Relaxed point defects in YIrO3 (Pnma)

Each is one defect in a periodic cell, named by the atoms that it adds and removes. Nearby atoms may have rearranged, and its site needn't be the most stable one. Unless it was free, the lattice is the bulk crystal's, which may come from another functional.

O in place of one Y atom (Ir16O49Y15, charge -3), loosely relaxed in r2SCAN:
80
Lattice="0 0 10.424 -5.8492 -7.5668 5.212 5.8492 -7.5668 5.212" pbc="T T T"
Ir -0.025 -3.793 2.613
Ir 0.008 -0.017 2.609
O 0.333 -1.916 3.342
O 1.805 -4.282 3.479
O -1.133 -4.305 4.296
Y 0.479 -5.675 5.074
Ir -2.904 -7.568 5.237
Ir 2.891 -7.527 5.212
Ir -2.904 -3.781 5.237
Ir 2.891 -3.823 5.212
Y -0.468 -1.707 5.385
O 1.02 -7.959 6.027
O -3.256 -5.675 6.012
O 2.564 -5.675 6.046
O 1.021 -3.391 6.028
O -4.746 -8.038 6.073
O -1.732 -8.21 6.837
O -1.732 -3.141 6.839
O 4.005 -7.992 6.917
O -0.482 -5.675 7.084
Y -3.438 -9.475 7.623
Y 2.422 -9.363 7.673
Ir 0.035 -11.365 7.843
Ir -0.027 -7.567 7.795
Ir -0.026 -3.783 7.796
Y -2.537 -5.675 8.114
Y 3.547 -5.675 8.124
O 0.34 -9.44 8.587
O -3.935 -7.323 8.582
O 0.34 -1.911 8.588
O 1.806 -7.085 8.691
O 1.807 -4.264 8.691
O 1.822 -11.853 8.767
O 4.708 -7.21 9.498
O -1.124 -7.113 9.512
O -1.123 -4.235 9.513
O -1.11 -11.845 9.557
O -2.608 -9.501 9.676
O 3.275 -9.485 9.694
Y 0.464 -5.675 10.221
Y 0.532 -13.242 10.278
Ir -2.959 -7.57 10.407
Ir 2.897 -7.586 10.405
Ir 2.897 -3.763 10.405
Y -0.553 -9.475 10.62
Y -0.553 -1.875 10.62
O -2.983 -5.675 11.117
O 2.552 -5.675 11.116
O 1.103 -10.879 11.286
O 1.051 -8.022 11.305
O 1.051 -3.328 11.307
O -4.594 -8.212 11.491
O -1.845 -10.925 12.128
O -1.849 -8.063 12.148
O -1.849 -3.287 12.148
O 3.99 -7.91 12.182
O -0.311 -13.242 12.305
O -0.327 -5.675 12.278
Y 2.411 -9.441 12.834
Y -3.427 -9.554 12.886
Ir 0.007 -11.332 13.033
Ir -0.025 -7.556 13.036
Ir -5.814 -7.552 13.055
Y -2.439 -5.674 13.162
Y 3.434 -5.675 13.168
O 1.914 -11.592 13.795
O 0.332 -9.433 13.766
O 1.806 -7.068 13.902
O -4.026 -7.063 13.979
O -1.142 -11.706 14.709
O -1.134 -7.043 14.719
O 4.738 -7.07 14.769
O -2.574 -9.431 14.906
O 3.241 -9.415 14.887
Ir 2.89 -11.346 15.619
Y -0.468 -9.644 15.809
O 0.228 -13.243 16.176
O 1.255 -10.706 16.702
O -1.859 -11.008 17.395
O -0.26 -13.242 17.503

O in place of one Y atom (Ir16O49Y15, charge -5), loosely relaxed in r2SCAN:
80
Lattice="0 0 10.424 -5.8492 -7.5668 5.212 5.8492 -7.5668 5.212" pbc="T T T"
Ir -0.021 -3.734 2.653
O 0.331 -1.789 3.316
O 1.844 -4.163 3.527
O -1.111 -4.248 4.327
Y 0.437 -5.655 5.121
Ir 2.87 -7.571 5.22
Ir -2.887 -3.753 5.256
Ir 2.907 -3.841 5.307
Y -0.443 -1.645 5.34
O -3.217 -5.669 5.943
O -4.813 -8.007 6.038
O 1.036 -8.056 6.072
O 2.421 -5.709 6.063
O 1.02 -3.363 6.073
O 3.969 -8.417 6.77
O -1.679 -8.275 6.755
O -1.7 -3.08 6.814
O -0.542 -5.683 7.127
Ir 5.572 -7.437 7.642
Y -3.423 -9.454 7.701
Y 2.359 -9.494 7.71
Ir -0.038 -7.575 7.822
Ir -0.052 -3.782 7.812
Ir 0.009 -11.377 7.885
Y -2.736 -5.693 8.12
Y 3.523 -5.538 8.134
O 0.355 -1.895 8.532
O 0.313 -9.442 8.656
O -3.5 -7.557 8.654
O 1.804 -7.058 8.693
O 1.782 -4.219 8.75
O 1.799 -11.838 8.811
O 4.648 -7.151 9.47
O -1.063 -11.776 9.649
O -1.026 -7.104 9.585
O -1.086 -4.178 9.588
O 3.269 -9.442 9.717
O -2.501 -9.55 9.788
Y 0.48 -5.648 10.249
Y 0.508 -13.281 10.319
Ir 2.879 -7.541 10.408
Ir -2.793 -7.616 10.49
Ir -2.911 -3.775 10.48
Y -0.504 -1.941 10.569
Y -0.496 -9.537 10.736
O -3.109 -5.701 11.148
O 2.54 -5.662 11.17
O 1.076 -3.328 11.328
O 1.176 -10.891 11.433
O -4.569 -8.163 11.437
O 1.066 -8.018 11.374
O -0.974 -13.504 11.786
O 3.996 -7.888 12.153
O -1.781 -10.968 12.259
O -1.839 -8.027 12.329
O -0.33 -5.611 12.315
O -1.935 -3.51 12.319
Y -3.425 -9.524 12.868
Y 2.436 -9.352 12.854
Ir -0.017 -7.491 13.089
Ir 0.171 -11.415 13.229
Y -2.46 -5.665 13.19
Y 3.474 -5.625 13.208
O 0.843 -13.366 13.383
O 0.305 -9.369 13.748
O 2.068 -11.367 13.88
O 1.804 -6.97 13.946
O -4.056 -7.062 13.969
O 4.699 -7.063 14.665
O -1.141 -7.02 14.766
O -1.041 -11.757 14.897
O -2.585 -9.459 14.91
O 3.266 -9.428 14.897
Ir -2.917 -7.584 15.646
Ir -2.924 -11.334 15.679
Y -0.455 -9.662 15.794
O 1.205 -10.814 16.695
O -1.86 -11 17.452
O -0.339 -13.227 17.568
Ir 0.023 -15.102 18.222

O in place of one Y atom (Ir16O49Y15, charge -2, atomic moments summing to 0.9 μB), loosely relaxed in r2SCAN:
80
Lattice="0 0 10.424 -5.8492 -7.5668 5.212 5.8492 -7.5668 5.212" pbc="T T T"
O 0.343 -1.926 3.321
O 1.809 -4.286 3.466
O -1.137 -4.307 4.274
Y 0.484 -5.676 5.056
Ir -2.906 -7.573 5.219
Ir 2.903 -7.534 5.2
Ir -2.907 -3.78 5.219
Ir 2.904 -3.82 5.199
Y -0.466 -1.738 5.356
O 1.028 -7.95 6.016
O -3.253 -5.677 5.985
O 2.579 -5.677 6.012
O 1.03 -3.403 6.016
O -4.734 -8.054 6.083
O -1.733 -8.204 6.823
O -1.734 -3.15 6.824
O 4.012 -7.973 6.918
O -0.457 -5.677 7.081
Y -3.428 -9.483 7.623
Y 2.431 -9.353 7.658
Ir 0.035 -11.344 7.815
Ir -5.827 -7.581 7.824
Ir -0.026 -7.573 7.785
Ir -0.025 -3.781 7.784
Y -2.527 -5.677 8.079
Y 3.546 -5.677 8.093
O 0.332 -9.455 8.572
O -3.925 -7.322 8.581
O 0.332 -1.899 8.572
O 1.813 -11.85 8.749
O 1.815 -7.094 8.678
O 1.817 -4.257 8.677
O -1.1 -11.845 9.53
O 4.733 -7.204 9.515
O -1.129 -7.107 9.501
O -1.131 -4.249 9.498
O -2.592 -9.485 9.678
O 3.276 -9.482 9.68
Y 0.479 -5.675 10.201
Y 0.529 -13.243 10.278
Ir -2.958 -7.564 10.402
Ir 2.908 -7.583 10.394
Ir 2.908 -3.769 10.394
Y -0.54 -9.472 10.623
Y -0.54 -1.878 10.623
O -3.175 -5.677 11.11
O 2.569 -5.676 11.109
O 1.111 -10.87 11.292
O 1.058 -8.009 11.282
O 1.055 -3.348 11.279
O -4.6 -8.218 11.469
O -1.835 -10.944 12.126
O -1.846 -8.065 12.134
O -1.845 -3.286 12.133
O 3.993 -7.902 12.173
O -0.37 -5.677 12.24
O -0.292 -13.244 12.31
Y 2.421 -9.438 12.835
Y -3.417 -9.567 12.869
Ir 0.022 -11.34 13.036
Ir -5.814 -7.577 13.028
Ir -0.026 -7.551 13.013
Ir -0.026 -3.802 13.013
Y -2.444 -5.676 13.169
Y 3.427 -5.678 13.164
O 0.342 -9.427 13.745
O 1.923 -11.599 13.793
O 1.81 -7.07 13.889
O -4.036 -7.069 13.962
O -1.116 -11.715 14.726
O 4.754 -7.085 14.749
O -1.138 -7.043 14.696
O -2.573 -9.438 14.892
O 3.256 -9.436 14.89
Ir 2.892 -11.356 15.614
Y -0.466 -9.617 15.779
O 0.321 -13.244 16.154
O 1.25 -10.702 16.681
O -1.857 -11.021 17.385
O -0.162 -13.244 17.468

O in place of one Y atom (Ir16O49Y15, charge -4, atomic moments summing to 1 μB), loosely relaxed in r2SCAN:
80
Lattice="0 0 10.424 -5.8492 -7.5668 5.212 5.8492 -7.5668 5.212" pbc="T T T"
Ir -0.024 -3.746 2.649
O 0.298 -1.799 3.31
O 1.846 -4.158 3.524
O -1.111 -4.251 4.329
Y 0.439 -5.657 5.135
Ir -2.915 -7.581 5.228
Ir 2.886 -7.569 5.238
Ir -2.891 -3.759 5.259
Ir 2.911 -3.839 5.305
Y -0.455 -1.672 5.363
O -4.801 -8.013 6.047
O -3.234 -5.672 5.958
O 1.043 -8.04 6.082
O 2.448 -5.703 6.07
O 1.026 -3.365 6.076
O 4.027 -8.368 6.791
O -1.7 -8.262 6.785
O -1.711 -3.091 6.825
O -0.554 -5.683 7.135
Y -3.425 -9.489 7.69
Y 2.375 -9.477 7.701
Ir 5.66 -7.447 7.694
Ir -0.04 -7.571 7.825
Ir -0.051 -3.785 7.813
Ir 0.015 -11.375 7.88
Y -2.731 -5.683 8.129
Y 3.513 -5.545 8.157
O 0.364 -1.897 8.524
O 0.326 -9.438 8.64
O -3.611 -7.555 8.651
O 1.807 -7.059 8.693
O 1.785 -4.217 8.745
O 1.804 -11.836 8.806
O 4.672 -7.148 9.493
O -1.067 -11.779 9.645
O -1.06 -7.114 9.578
O -1.093 -4.185 9.583
O 3.27 -9.447 9.718
O -2.52 -9.538 9.779
Y 0.473 -5.658 10.241
Y 0.513 -13.279 10.283
Ir 2.888 -7.544 10.408
Ir -2.849 -7.602 10.466
Y -0.496 -1.952 10.545
Y -0.492 -9.531 10.704
O -3.133 -5.694 11.142
O 2.538 -5.663 11.16
O 1.078 -3.33 11.328
O 1.164 -10.895 11.421
O -4.58 -8.164 11.444
O 1.072 -8.017 11.361
O -0.921 -13.552 11.842
O -1.82 -8.042 12.25
O 4 -7.891 12.155
O -1.774 -10.985 12.259
O -0.327 -5.617 12.314
O -1.93 -3.497 12.306
Y -3.414 -9.533 12.867
Y 2.434 -9.348 12.855
Ir -5.823 -7.534 13.014
Ir -0.019 -7.498 13.077
Ir 0.16 -11.413 13.213
Y -2.459 -5.655 13.183
Y 3.47 -5.629 13.199
O 0.83 -13.31 13.419
O 0.287 -9.383 13.735
O 2.063 -11.349 13.873
O -4.042 -7.068 13.963
O 1.799 -6.98 13.971
O 4.703 -7.065 14.677
O -1.141 -7.025 14.755
O -1.04 -11.749 14.891
O -2.581 -9.454 14.91
O 3.268 -9.422 14.909
Ir -2.922 -11.333 15.672
Ir 2.93 -11.338 15.688
Y -0.458 -9.644 15.802
O 1.208 -10.799 16.696
O -1.853 -11.001 17.443
O -0.341 -13.227 17.577

O in place of one Ir atom (Ir15O49Y16, charge -3), loosely relaxed in r2SCAN:
80
Lattice="0 0 10.424 -5.8492 -7.5668 5.212 5.8492 -7.5668 5.212" pbc="T T T"
O 0.246 -1.964 3.19
O 1.805 -4.358 3.551
O -1.133 -4.325 4.323
Y 0.539 -5.663 5.068
Y -0.497 -1.843 5.196
O -3.235 -5.715 5.936
O -4.643 -8.017 5.96
O 2.598 -5.698 5.993
O 1.1 -8.074 6.135
O 1.101 -3.301 6.082
O 3.892 -8.055 6.866
O -1.813 -8.018 6.9
O -1.786 -3.217 6.893
O -0.36 -5.684 7.1
Y -3.579 -9.273 7.643
Y 2.428 -9.504 7.651
Ir 0 -7.586 7.827
Ir 0.01 -3.782 7.824
Ir -0.012 -0.034 7.813
Y 3.625 -6.053 8.015
Y -2.456 -5.717 8.006
O 0.341 -9.506 8.53
O 0.312 -1.911 8.635
O 1.882 -4.322 8.664
O 1.784 -11.93 8.752
O -3.848 -7.243 8.809
O 1.829 -7.212 8.755
O -1.061 -11.893 9.544
O -1.106 -7.107 9.537
O -1.151 -4.343 9.472
O -2.58 -9.487 9.659
O 3.188 -9.477 9.738
O 4.655 -7.296 9.728
Y 0.581 -13.437 10.193
Y 0.524 -5.667 10.202
Ir -2.897 -11.364 10.43
Ir -2.934 -3.824 10.416
Ir 2.932 -3.813 10.407
Ir 2.912 -11.361 10.452
Ir -2.863 -7.615 10.503
Ir 2.857 -7.601 10.547
Y -0.501 -9.394 10.563
Y -0.486 -1.753 10.805
O -3.318 -5.709 11.154
O 2.546 -5.673 11.208
O -4.756 -8.041 11.3
O 0.938 -7.868 11.258
O 1.092 -3.336 11.317
O 1.184 -10.649 11.381
O -1.772 -10.63 12.035
O -0.43 -12.823 12.059
O -1.817 -3.374 12.143
O -0.379 -5.739 12.222
O -1.885 -7.931 12.343
O 3.959 -7.936 12.273
Y -3.473 -9.463 12.861
Y 2.443 -9.395 12.93
O -0.023 -13.933 12.959
Ir -0.024 -11.157 13.013
Ir 0.007 -3.876 13.024
Ir 0 -7.563 13.064
Y -2.404 -5.734 13.179
Y 3.461 -5.679 13.214
O -3.996 -7.183 13.849
O 1.849 -7.109 13.839
O 1.765 -11.845 13.921
O 0.421 -9.382 13.93
O -1.132 -11.901 14.655
O 4.741 -7.179 14.776
O -0.977 -7.145 14.829
O -2.514 -9.503 14.85
O 3.321 -9.498 14.941
Y 0.49 -13.472 15.252
Ir -2.852 -7.6 15.56
Ir 2.869 -7.592 15.608
Y -0.518 -9.501 15.9
O 1.139 -10.857 16.567
O -0.33 -13.278 17.425
O -1.872 -10.885 17.381
Ir -0.011 -11.407 18.225

O in place of one Ir atom (Ir15O49Y16, charge -5), loosely relaxed in r2SCAN:
80
Lattice="0 0 10.424 -5.8492 -7.5668 5.212 5.8492 -7.5668 5.212" pbc="T T T"
O -0.134 -1.099 2.564
O 1.799 -4.78 3.61
O 1.037 -2.657 3.83
O -1.149 -4.411 4.288
Y -0.422 -1.472 4.684
Y 0.448 -5.672 5.162
Ir -2.902 -3.753 5.202
Ir 2.89 -3.799 5.195
O -4.61 -7.805 5.876
O -3.186 -5.644 5.874
O 2.543 -5.658 5.972
O 1.011 -7.989 6.073
O 1.05 -3.26 6.193
O -1.854 -7.885 6.897
O 3.606 -7.855 6.879
O -1.907 -3.504 7.036
O -0.343 -5.644 7.195
Y 2.405 -9.505 7.631
Y -3.769 -9.03 7.644
Ir 0.004 -0.006 7.809
Ir -0.016 -7.554 7.854
Ir -0.015 -3.721 7.881
Y 3.532 -5.804 7.966
Y -2.449 -5.652 7.983
O 0.34 -9.462 8.555
O 1.845 -11.82 8.679
O 1.906 -4.146 8.659
O 0.316 -1.85 8.663
O -3.967 -7.054 8.83
O 1.721 -6.968 8.839
O -1.16 -11.923 9.486
O -1.223 -4.321 9.506
O -1.016 -7.124 9.619
O 4.611 -6.908 9.622
O -2.53 -9.417 9.669
O 3.208 -9.393 9.689
Y 0.518 -5.494 10.178
Y 0.5 -13.28 10.365
Ir -2.868 -7.529 10.474
Ir 2.878 -7.513 10.495
Y -0.537 -9.456 10.602
Y -0.545 -1.547 10.963
O 1.046 -10.994 11.207
O -3.314 -5.628 11.172
O 2.532 -5.603 11.202
O 1.142 -8.222 11.312
O -4.784 -7.925 11.254
O 1.132 -3.283 11.369
O -1.818 -10.775 12.073
O 4.114 -8.153 12.06
O -0.415 -5.768 12.113
O -1.75 -3.301 12.146
O -1.832 -8.035 12.221
O -0.326 -13.143 12.335
Y -3.518 -9.449 12.798
Y 2.477 -9.504 12.852
Ir -0.02 -11.263 13.001
Ir 0.06 -7.608 12.955
Ir 0.154 -4.005 13.097
Y 3.495 -5.794 13.17
Y -2.373 -5.71 13.165
O 1.983 -7.372 13.615
O 0.409 -9.422 13.825
O -3.964 -7.14 13.775
O 1.779 -11.784 13.939
O -0.94 -7.156 14.701
O -1.041 -11.665 14.772
O -2.558 -9.431 14.809
O 4.728 -7.153 14.785
O 3.291 -9.43 14.935
Y 0.501 -13.256 15.324
Ir -2.84 -7.508 15.482
Ir 2.781 -7.526 15.54
Ir -2.913 -11.287 15.645
Ir 2.913 -11.305 15.668
Y -0.563 -9.442 15.834
O 1.097 -10.793 16.566
O -0.313 -13.231 17.427
O -1.873 -10.773 17.381
Ir -0.04 -11.351 18.233

O in place of one Ir atom (Ir15O49Y16, charge -4, atomic moments summing to 0.9 μB), loosely relaxed in r2SCAN:
80
Lattice="0 0 10.424 -5.8492 -7.5668 5.212 5.8492 -7.5668 5.212" pbc="T T T"
O -0.135 -1.144 2.708
O 1.789 -4.702 3.625
O 0.869 -2.588 3.691
O -1.141 -4.436 4.284
Y -0.461 -1.524 4.915
Y 0.463 -5.735 5.131
Ir -2.906 -3.761 5.188
Ir 2.881 -3.789 5.192
O -4.639 -7.827 5.918
O -3.195 -5.652 5.869
O 2.555 -5.656 5.977
O 1.048 -7.995 6.078
O 1.053 -3.195 6.152
O -1.827 -7.893 6.887
O 3.722 -7.879 6.873
O -1.903 -3.463 7.009
O -0.333 -5.63 7.161
Y 2.431 -9.501 7.632
Y -3.68 -9.012 7.631
Ir 0 -7.544 7.84
Ir -0.012 -3.709 7.852
Y 3.545 -5.811 7.984
Y -2.439 -5.625 7.964
O 0.353 -9.452 8.535
O 1.859 -11.79 8.649
O 1.902 -4.155 8.645
O 0.313 -1.845 8.659
O -3.927 -7.051 8.801
O 1.75 -7.001 8.815
O -1.163 -11.911 9.484
O -1.194 -4.314 9.487
O -1.009 -7.143 9.61
O 4.616 -6.962 9.647
O -2.567 -9.427 9.653
O 3.203 -9.394 9.703
Y 0.522 -5.524 10.158
Y 0.492 -13.268 10.379
Ir -2.863 -7.529 10.465
Ir 2.864 -7.516 10.508
Y -0.538 -9.454 10.573
Y -0.52 -1.6 10.906
O 1.047 -10.982 11.203
O -3.306 -5.629 11.153
O 2.518 -5.606 11.209
O 1.115 -8.203 11.324
O -4.774 -7.891 11.259
O 1.122 -3.271 11.369
O -1.814 -10.748 12.053
O 4.087 -8.128 12.097
O -0.429 -5.795 12.092
O -1.723 -3.306 12.129
O -1.861 -8.008 12.24
O -0.314 -13.151 12.359
Y -3.504 -9.444 12.817
Y 2.454 -9.491 12.865
Ir -0.023 -11.259 13.001
Ir 0.033 -7.61 12.969
Ir 0.112 -4.047 13.052
Y 3.482 -5.77 13.179
Y -2.393 -5.721 13.158
O 1.951 -7.334 13.66
O 0.397 -9.422 13.833
O -4 -7.101 13.819
O 1.779 -11.778 13.934
O -0.966 -7.199 14.728
O -1.062 -11.702 14.756
O -2.558 -9.441 14.825
O 4.746 -7.148 14.785
O 3.317 -9.431 14.93
Y 0.5 -13.281 15.308
Ir -2.859 -7.523 15.501
Ir -2.924 -11.294 15.643
Ir 2.825 -7.531 15.553
Ir 2.929 -11.31 15.655
Y -0.549 -9.453 15.842
O 1.117 -10.794 16.563
O -0.322 -13.226 17.426
O -1.887 -10.778 17.383
Ir 0 -15.124 18.24
Ir -0.034 -11.346 18.224

Y in place of one O atom (Ir16O47Y17, charge +1), loosely relaxed in r2SCAN:
80
Lattice="0 0 10.424 -5.8492 -7.5668 5.212 5.8492 -7.5668 5.212" pbc="T T T"
O 1.896 -4.175 3.28
O 0.33 -1.966 3.316
O -1.12 -4.142 4.329
Y 0.415 -5.655 4.985
Ir 2.933 -3.809 5.049
Ir -2.959 -7.493 5.241
Ir 2.824 -7.477 5.17
Y -0.871 -2.072 5.51
O 2.444 -5.591 5.908
O 0.957 -7.793 6.012
O -3.316 -5.651 5.997
O 1.129 -3.12 6.035
O -4.744 -7.975 6.14
O 3.919 -7.916 6.854
O -1.904 -7.915 7.011
O -1.966 -3.415 7.01
O -0.457 -5.612 7.062
Y -3.402 -9.638 7.222
Y 2.418 -9.375 7.571
Ir -0.021 -7.477 7.815
Ir -0.061 -3.75 7.795
Y 3.415 -5.798 7.856
Ir -5.62 -7.55 7.97
Y -2.504 -5.793 8.06
O 0.359 -9.401 8.391
O 1.769 -4.3 8.627
O 0.406 -1.896 8.624
O 1.801 -11.672 8.675
O 1.834 -7.116 8.725
O -2.379 -9.68 9.227
O -1.152 -11.942 9.386
O -1.205 -4.348 9.421
O 3.105 -9.487 9.652
O -0.838 -7.28 9.723
O 5.002 -7.418 9.774
Y -4.109 -8.738 9.947
Y 0.515 -5.63 10.244
Y 0.425 -13.222 10.314
Ir 2.905 -3.843 10.33
Ir 2.828 -11.368 10.433
Y -0.464 -9.527 10.407
Ir 2.955 -7.604 10.443
Y -0.572 -1.736 10.62
Ir -2.492 -7.077 10.924
O 2.611 -5.703 11.108
O -3.444 -5.359 11.164
O 1.006 -3.392 11.172
O 1 -11.01 11.256
O 1.183 -8.181 11.378
O -4.269 -7.888 11.85
O -1.583 -8.519 12.042
O -1.908 -11.195 12.089
O -1.819 -3.233 12.093
O 4.026 -8.079 12.218
O -0.386 -5.707 12.276
O -0.267 -13.307 12.394
Y 2.337 -9.504 12.9
Ir -0.046 -11.394 13.007
Y -3.313 -9.691 12.988
Ir -0.013 -7.627 13.002
Ir -0.007 -3.807 12.963
Ir -5.791 -7.558 13.137
Y 3.434 -5.788 13.163
Y -2.478 -5.497 13.242
O 0.294 -9.501 13.771
O 1.716 -6.96 13.897
O 1.739 -11.878 13.958
O -4.112 -6.876 14.092
O -1.221 -11.982 14.618
O -1.206 -7.014 14.642
O 3.29 -9.319 14.832
O 4.702 -7.128 14.804
O -2.588 -9.434 14.999
Y 0.413 -13.174 15.475
Ir 2.881 -11.198 15.577
Y -0.495 -9.293 15.787
O 1.094 -10.691 16.494
O -1.681 -10.844 17.095
O -0.316 -13.255 17.541
Ir -0.001 -11.327 18.169

Y in place of one O atom (Ir16O47Y17, charge +3), loosely relaxed in r2SCAN:
80
Lattice="0 0 10.424 -5.8492 -7.5668 5.212 5.8492 -7.5668 5.212" pbc="T T T"
O 0.368 -1.885 2.551
O 1.921 -3.972 3.368
O -0.999 -4.016 4.379
Y 1.224 -1.955 4.462
Y 0.456 -5.596 5.099
Ir -2.9 -7.462 5.154
Ir 2.925 -7.508 5.216
O -3.243 -5.625 5.937
O 2.595 -5.623 5.939
Y -0.984 -1.848 5.939
O -4.741 -7.842 5.999
O 1.133 -7.973 6.115
O 1.114 -3.315 6.174
O -1.817 -7.896 6.906
O 4.047 -7.943 6.901
Y -3.296 -9.507 7.093
O -0.368 -5.655 7.132
O -1.963 -3.405 7.113
Y 2.458 -9.434 7.617
Ir 0.046 -11.348 7.824
Ir -5.703 -7.455 7.817
Ir 0.015 -7.549 7.821
Ir -0.025 -3.79 7.882
Y 3.445 -5.762 7.971
Y -2.454 -5.708 8.007
O 0.387 -9.449 8.516
O 1.826 -4.29 8.648
O 0.357 -1.889 8.607
O 1.855 -11.804 8.745
O 1.859 -7.156 8.713
O -1.064 -11.804 9.521
O -2.511 -9.451 9.47
O -1.086 -7.159 9.533
O -1.167 -4.359 9.503
O 4.859 -7.32 9.637
O 3.236 -9.445 9.68
Y 0.492 -5.694 10.226
Y 0.518 -13.21 10.268
Ir -2.945 -7.525 10.275
Ir 2.936 -3.866 10.349
Ir -2.823 -11.36 10.408
Ir 2.924 -11.32 10.446
Ir 2.909 -7.571 10.449
Ir -2.944 -3.815 10.409
Y -0.468 -9.415 10.57
Y -0.506 -1.837 10.655
O -3.292 -5.709 11.107
O 2.58 -5.697 11.143
O 1.039 -3.477 11.14
O 1.103 -10.862 11.328
O 1.1 -8.012 11.331
O -4.744 -8.096 11.381
O -1.804 -10.841 12.112
O -1.793 -8.029 12.119
O -1.838 -3.373 12.11
O -0.307 -13.173 12.33
O 3.862 -7.899 12.338
O -0.368 -5.737 12.27
Ir -0.015 -3.862 12.914
Ir -0.02 -11.334 13.035
Y 2.263 -9.463 13.013
Y -3.366 -9.429 12.969
Ir -0.023 -7.55 13.037
Ir 5.823 -7.555 13.093
Y -2.445 -5.646 13.144
Y 3.405 -5.635 13.21
O 0.256 -9.437 13.815
O -4.005 -7.122 13.841
O 1.717 -11.956 13.993
O 1.721 -6.945 14.017
O -1.149 -11.944 14.662
O -1.11 -6.973 14.701
O 4.735 -7.036 14.765
O -2.531 -9.447 15.001
O 3.269 -9.443 14.966
Y 0.43 -13.266 15.527
Y -0.421 -9.407 15.853
O 1.129 -10.87 16.542
O -1.684 -10.909 17.214
O -0.354 -13.247 17.575

Y in place of one O atom (Ir16O47Y17, charge -1), loosely relaxed in r2SCAN:
80
Lattice="0 0 10.424 -5.8492 -7.5668 5.212 5.8492 -7.5668 5.212" pbc="T T T"
O 1.892 -4.227 3.308
O 0.479 -1.916 3.434
O -1.142 -4.236 4.308
Y 0.482 -5.651 5.025
Ir 2.94 -3.868 5.078
Ir -2.97 -7.594 5.233
Y -0.664 -2.017 5.442
O 0.96 -7.811 5.931
O -3.353 -5.71 5.873
O 2.513 -5.655 5.97
O 1.089 -3.38 5.98
O -4.72 -8.081 6.189
O 3.9 -7.951 6.875
O -1.868 -3.372 6.94
O -1.959 -7.907 7.059
O -0.361 -5.667 7.095
Y -3.409 -9.705 7.315
Y 2.401 -9.374 7.636
Ir 0.018 -7.587 7.795
Ir 0.008 -3.761 7.805
Y 3.473 -5.806 7.933
Y -2.479 -5.543 7.871
Ir -5.64 -7.525 7.964
O 0.36 -9.497 8.533
O 1.826 -4.287 8.646
O 0.356 -1.922 8.63
O 1.776 -11.898 8.731
O 1.843 -7.15 8.678
O -2.351 -9.732 9.316
O -1.174 -12.039 9.378
O 4.772 -7.12 9.598
O -1.044 -3.998 9.559
O 3.202 -9.492 9.682
O -0.663 -7.404 9.656
Y -3.753 -8.271 9.856
Y 0.438 -13.285 10.232
Y 0.485 -5.569 10.205
Ir -2.272 -6.434 10.323
Ir 2.851 -11.381 10.395
Ir 2.896 -7.607 10.437
Ir 2.926 -3.836 10.355
Y -0.549 -9.431 10.616
Y -0.594 -1.83 10.651
O 2.553 -5.707 11.113
O 0.988 -11.017 11.208
O 1.049 -3.403 11.231
O -3.559 -5.35 11.397
O -4.918 -8.193 11.534
O 1.181 -8.207 11.452
O -1.887 -11.035 12.068
O 3.952 -8.097 12.195
O -1.842 -3.219 12.176
O -0.275 -13.281 12.331
O -1.81 -8.235 12.252
O -0.382 -5.69 12.293
Y -3.41 -9.56 12.905
Y 2.354 -9.552 12.87
Ir -0.049 -11.358 12.977
Ir -0.008 -3.794 13.018
Ir -0.033 -7.607 13.053
Ir 5.762 -7.632 13.136
Y -2.472 -5.766 13.241
Y 3.405 -5.819 13.156
O 0.29 -9.485 13.766
O 1.758 -11.723 13.931
O -4.08 -7.175 13.942
O 1.742 -7.01 13.899
O -1.166 -11.862 14.647
O -1.165 -7.082 14.744
O 3.256 -9.365 14.83
O -2.6 -9.487 14.93
O 4.752 -7.212 14.902
Y 0.428 -13.134 15.474
Ir 2.842 -7.523 15.604
Ir 2.832 -11.18 15.689
Y -0.522 -9.292 15.781
O 1.065 -10.663 16.564
O -1.665 -10.83 17.136
O -0.379 -13.305 17.51
Ir -0.001 -11.379 18.213
